Relaxed structures from a DFT study of these cases:
- interstitial B in NiAl (Pm-3m)
- B on Ni's site in NiAl (Pm-3m)
- B on Al's site in NiAl (Pm-3m)

They can include metastable forms and reference structures, such as a clean host or a free molecule. Learned potentials proposed many of the starting structures, and made any amorphous part.

A periodic cell (Al107BNi108), relaxed in r2SCAN:
216
Lattice="8.5921 8.5921 8.5921 -8.5921 8.5921 -8.5921 -8.5921 -8.5921 8.5921" pbc="T T T"
Ni -5.849 8.713 -5.849
Al -10.028 4.296 -4.293
Al -4.293 4.296 -4.293
Al -7.16 7.187 -4.323
Al -4.323 7.187 -4.323
Al -4.323 10.024 -4.323
Ni -8.594 2.866 -2.864
Ni -5.726 2.866 -2.864
Ni -8.592 5.745 -2.881
Ni -5.729 5.745 -2.881
Ni -2.864 5.728 -2.864
Ni -5.727 8.591 -2.854
Ni -2.881 8.593 -2.881
Ni -2.881 11.456 -2.881
Ni -11.473 2.864 -2.847
Ni -2.847 2.864 -2.847
Al -12.915 1.432 -1.405
Al -10.024 1.432 -1.43
Al -4.297 1.432 -1.43
Al -1.405 1.432 -1.405
Al -10.025 4.3 -1.436
Al -7.16 4.307 -1.443
Al -4.296 4.3 -1.436
Al -1.405 4.269 -1.405
Al -7.16 7.163 -1.432
Al -4.293 7.157 -1.432
Al -1.436 7.16 -1.436
Al -4.299 10.024 -1.432
Al -1.443 10.024 -1.443
Al -1.436 12.889 -1.436
Ni -11.446 2.865 -0.001
Ni -8.577 2.87 -0.006
Ni -5.743 2.87 -0.006
Ni -2.874 2.865 -0.001
Ni -8.594 5.728 -0.002
Ni -5.726 5.728 -0.002
Ni -2.847 5.711 0
Ni -0.001 5.738 -0.001
Ni -5.722 8.586 0.015
Ni -2.864 8.59 -0.002
Ni -0.006 8.607 -0.006
Ni -0.006 11.441 -0.006
Ni -2.864 11.458 -0.002
Ni -0.001 14.31 -0.001
Ni -14.441 0.121 0.121
Ni 0.121 0.121 0.121
Ni 0.121 2.743 0.121
Al -12.915 -1.405 1.432
Al -10.024 -1.43 1.432
Al -4.297 -1.43 1.432
Al -1.405 -1.405 1.432
Al -12.84 1.432 1.432
Al -10.008 1.432 1.432
Al -7.16 1.432 1.432
Al -4.313 1.432 1.432
Al -1.481 1.432 1.432
B 1.432 1.432 1.432
Al -10.024 4.294 1.432
Al -7.16 4.302 1.432
Al -4.297 4.294 1.432
Al -1.405 4.269 1.432
Al 1.432 4.345 1.432
Al -4.285 7.149 1.432
Al -7.16 7.154 1.432
Al -1.43 7.161 1.432
Al 1.432 7.177 1.432
Al -4.29 10.024 1.432
Al -1.438 10.024 1.432
Al 1.432 10.024 1.432
Al -1.43 12.888 1.432
Al 1.432 12.872 1.432
Al 1.432 15.704 1.432
Ni 0.121 0.121 2.743
Ni 0.121 2.743 2.743
Ni 2.743 2.743 2.743
Ni -5.722 8.586 2.849
Ni -8.594 -2.864 2.866
Ni -5.726 -2.864 2.866
Ni -11.473 -2.847 2.864
Ni -2.847 -2.847 2.864
Ni -11.446 -0.001 2.865
Ni -8.577 -0.006 2.87
Ni -5.743 -0.006 2.87
Ni -2.874 -0.001 2.865
Ni -11.446 2.865 2.865
Ni -8.577 2.87 2.87
Ni -5.743 2.87 2.87
Ni -2.874 2.865 2.865
Ni -8.594 5.728 2.866
Ni -5.726 5.728 2.866
Ni -2.847 5.711 2.864
Ni -0.001 5.738 2.865
Ni 2.865 5.738 2.865
Ni -2.864 8.59 2.866
Ni -0.006 8.607 2.87
Ni 2.87 8.607 2.87
Ni -0.006 11.441 2.87
Ni 2.87 11.441 2.87
Ni -2.864 11.458 2.866
Ni -0.001 14.31 2.865
Ni 2.865 14.31 2.865
Al -10.028 -4.293 4.296
Al -4.293 -4.293 4.296
Al -10.025 -1.436 4.3
Al -7.16 -1.443 4.307
Al -4.296 -1.436 4.3
Al -1.405 -1.405 4.269
Al -10.024 1.432 4.294
Al -7.16 1.432 4.302
Al -4.297 1.432 4.294
Al -1.405 1.432 4.269
Al 1.432 1.432 4.345
Al -10.025 4.3 4.3
Al -7.16 4.307 4.307
Al -4.296 4.3 4.3
Al -1.405 4.269 4.269
Al 1.432 4.269 4.269
Al 4.269 4.269 4.269
Al -7.16 7.163 4.296
Al -4.293 7.157 4.296
Al -1.436 7.16 4.3
Al 1.432 7.161 4.294
Al 4.3 7.16 4.3
Al -4.299 10.024 4.296
Al -1.443 10.024 4.307
Al 1.432 10.024 4.302
Al 4.307 10.024 4.307
Al 1.432 12.888 4.294
Ni -8.592 -2.881 5.745
Ni -5.729 -2.881 5.745
Ni -2.864 -2.864 5.728
Ni -8.594 -0.002 5.728
Ni -5.726 -0.002 5.728
Ni -2.847 0 5.711
Ni -0.001 -0.001 5.738
Ni -8.594 2.866 5.728
Ni -5.726 2.866 5.728
Ni -2.847 2.864 5.711
Ni -0.001 2.865 5.738
Ni 2.865 2.865 5.738
Ni -8.592 5.745 5.745
Ni -5.729 5.745 5.745
Ni -2.864 5.728 5.728
Ni 0 5.711 5.711
Ni 2.864 5.711 5.711
Ni 5.728 5.728 5.728
Ni -5.727 8.591 5.718
Ni -2.881 8.593 5.745
Ni -0.002 8.59 5.728
Ni 2.866 8.59 5.728
Ni 5.745 8.593 5.745
Al -4.285 1.432 7.149
Al 1.432 7.149 7.149
Al -7.16 -4.323 7.187
Al -4.323 -4.323 7.187
Al -7.16 -1.432 7.163
Al -4.293 -1.432 7.157
Al -1.436 -1.436 7.16
Al -7.16 1.432 7.154
Al -1.43 1.432 7.161
Al 1.432 1.432 7.177
Al -7.16 4.296 7.163
Al -4.293 4.296 7.157
Al -1.436 4.3 7.16
Al 1.432 4.294 7.161
Al 4.3 4.3 7.16
Al -7.16 7.187 7.187
Al -4.323 7.187 7.187
Al -1.432 7.157 7.157
Al 4.296 7.157 7.157
Al 7.187 7.187 7.187
Al 1.432 10.024 7.154
Ni -5.727 -2.854 8.591
Ni -2.881 -2.881 8.593
Ni -5.722 0.015 8.586
Ni -2.864 -0.002 8.59
Ni -0.006 -0.006 8.607
Ni -5.722 2.849 8.586
Ni -2.864 2.866 8.59
Ni -0.006 2.87 8.607
Ni 2.87 2.87 8.607
Ni -5.727 5.718 8.591
Ni -2.881 5.745 8.593
Ni -0.002 5.728 8.59
Ni 2.866 5.728 8.59
Ni 5.745 5.745 8.593
Ni -2.854 8.591 8.591
Ni 0.015 8.586 8.586
Ni 2.849 8.586 8.586
Ni 5.718 8.591 8.591
Ni -5.849 -5.849 8.713
Al -4.323 -4.323 10.024
Al -4.299 -1.432 10.024
Al -1.443 -1.443 10.024
Al -4.29 1.432 10.024
Al -1.438 1.432 10.024
Al 1.432 1.432 10.024
Al -4.299 4.296 10.024
Al -1.443 4.307 10.024
Al 1.432 4.302 10.024
Al 4.307 4.307 10.024
Al 1.432 7.154 10.024
Ni -0.006 -0.006 11.441
Ni -0.006 2.87 11.441
Ni 2.87 2.87 11.441
Ni -2.881 -2.881 11.456
Ni -2.864 -0.002 11.458
Ni -2.864 2.866 11.458
Al -1.436 -1.436 12.889
Al -1.43 1.432 12.888
Al 1.432 1.432 12.872
Al 1.432 4.294 12.888
Ni -0.001 -0.001 14.31
Ni -0.001 2.865 14.31
Ni 2.865 2.865 14.31
Al 1.432 1.432 15.704
